Relaxed structures from a DFT study of these cases:
- pentakis(dimethylamido)tantalum adsorbed on bare Ru(0001)
- the reaction Ta(NMe2)5 → Ta(NMe2)4* + NMe2* (Ta(NMe2)5 = pentakis(dimethylamido)tantalum) on bare Ru(0001)
- the reaction Ta(NMe2)5 → C10H29N5Ta* + H* (by C-H scission; Ta(NMe2)5 = pentakis(dimethylamido)tantalum) on bare Ru(0001)

They can include metastable forms and reference structures, such as a clean host or a free molecule. Learned potentials proposed many of the starting structures, and made any amorphous part.

A slab (C10H30N5Ru64Ta), relaxed in r2SCAN+rVV10 with the first 32 atoms held:
110
Lattice="10.788 0 0 -5.394 9.3427 0 0 0 27.5" pbc="T T F"
Ru 0 1.557 6
Ru 2.697 1.557 6
Ru 5.394 1.557 6
Ru 8.091 1.557 6
Ru -1.348 3.893 6
Ru 1.348 3.893 6
Ru 4.045 3.893 6
Ru 6.743 3.893 6
Ru -2.697 6.228 6
Ru 0 6.228 6
Ru 2.697 6.228 6
Ru 5.394 6.228 6
Ru -4.045 8.564 6
Ru -1.348 8.564 6
Ru 1.348 8.564 6
Ru 4.045 8.564 6
Ru 1.348 0.779 8.126
Ru 4.045 0.779 8.126
Ru 6.743 0.779 8.126
Ru 9.44 0.779 8.126
Ru 0 3.114 8.126
Ru 2.697 3.114 8.126
Ru 5.394 3.114 8.126
Ru 8.091 3.114 8.126
Ru -1.348 5.45 8.126
Ru 1.348 5.45 8.126
Ru 4.045 5.45 8.126
Ru 6.743 5.45 8.126
Ru -2.697 7.786 8.126
Ru 0 7.786 8.126
Ru 2.697 7.786 8.126
Ru 5.394 7.786 8.126
Ru 0.012 1.565 10.239
Ru 8.079 1.557 10.242
Ru 4.036 3.893 10.231
Ru 2.694 6.229 10.241
Ru 5.391 6.228 10.24
Ru -4.041 8.573 10.226
Ru 1.342 8.572 10.247
Ru 5.377 1.549 10.272
Ru 2.688 1.559 10.267
Ru -1.334 3.892 10.262
Ru 1.346 3.879 10.272
Ru 6.751 3.894 10.258
Ru -2.701 6.215 10.253
Ru 0.001 6.226 10.258
Ru -1.345 8.579 10.252
Ru 4.043 8.564 10.25
Ru 1.322 0.776 12.313
Ru 6.737 0.754 12.29
Ru 9.412 0.776 12.28
Ru 5.414 3.121 12.288
Ru 8.074 3.133 12.276
Ru -1.363 5.437 12.292
Ru 1.333 5.483 12.29
Ru 4.047 5.503 12.253
Ru 6.757 5.45 12.277
Ru -2.701 7.775 12.289
Ru 0.035 7.787 12.286
Ru 2.673 7.782 12.283
Ru 5.39 7.787 12.29
Ru 4.036 0.734 12.448
Ru -0.014 3.084 12.444
Ru 2.724 3.162 12.42
H 5.144 2.655 14.21
H 5.012 4.487 14.233
H -2.863 8.035 14.221
H 5.135 8.565 14.202
H 9.579 0.881 14.285
H -1.054 7.717 14.432
N 3.181 3.448 14.507
H 8.507 2.313 14.561
N -0.196 2.752 14.619
H 1.671 4.931 14.591
N 3.758 0.411 14.666
C 4.626 3.539 14.659
Ta 1.85 1.675 14.8
C 9.471 1.843 14.83
H -1.48 4.421 14.834
H 3.305 5.553 14.764
C -1.92 8.322 14.756
C 2.646 4.714 15.035
H 6.067 7.328 15.114
C 5.549 8.298 15.191
H 0.365 9.263 15.165
C -0.612 3.97 15.343
H 0.169 4.717 15.397
C 4.937 0.541 15.548
H 5.303 1.553 15.636
N 1.011 0.003 15.703
H 4.969 3.557 15.702
H -2.138 8.008 15.785
H 4.672 8.141 15.841
H 9.392 1.518 15.879
H 2.533 4.687 16.123
H -0.921 3.725 16.364
H 4.683 0.19 16.558
N 1.88 2.356 16.775
H 3.956 2.706 16.901
H -3.724 7.848 17.043
C -4.034 8.902 17.054
H -0.118 1.915 17.277
H 2.168 0.148 17.48
C 3.066 2.718 17.518
C 0.775 2.358 17.71
H -4.902 8.954 17.724
H 0.535 3.383 18.031
H 2.984 3.709 17.993
H 3.239 2.001 18.34
H 1.02 1.796 18.624
